Relaxed structures from a DFT study of the gas-phase ligand exchange RuF5 + SiH2Cl2 → RuHF4 + SiHCl2F

They can include metastable forms and fragments. Learned potentials proposed many of the starting structures.

The products' complex (2 Cl, 5 F, 2 H, 1 Ru and 1 Si atoms, quartet), relaxed in ωB97X-D3(BJ):
11
pbc="F F F"
Ru -0.133 -1.968 -0.215
F 1.397 2.259 -0.913
F -1.472 -3.14 0.21
F 0.069 -1.55 1.562
F -0.197 -2.519 -1.959
F 1.307 -0.89 -0.609
Cl -1.395 1.487 -0.416
Si 0.424 2.09 0.32
H -1.094 -0.767 -0.444
H 0.929 1.105 1.273
Cl 0.166 3.893 1.191
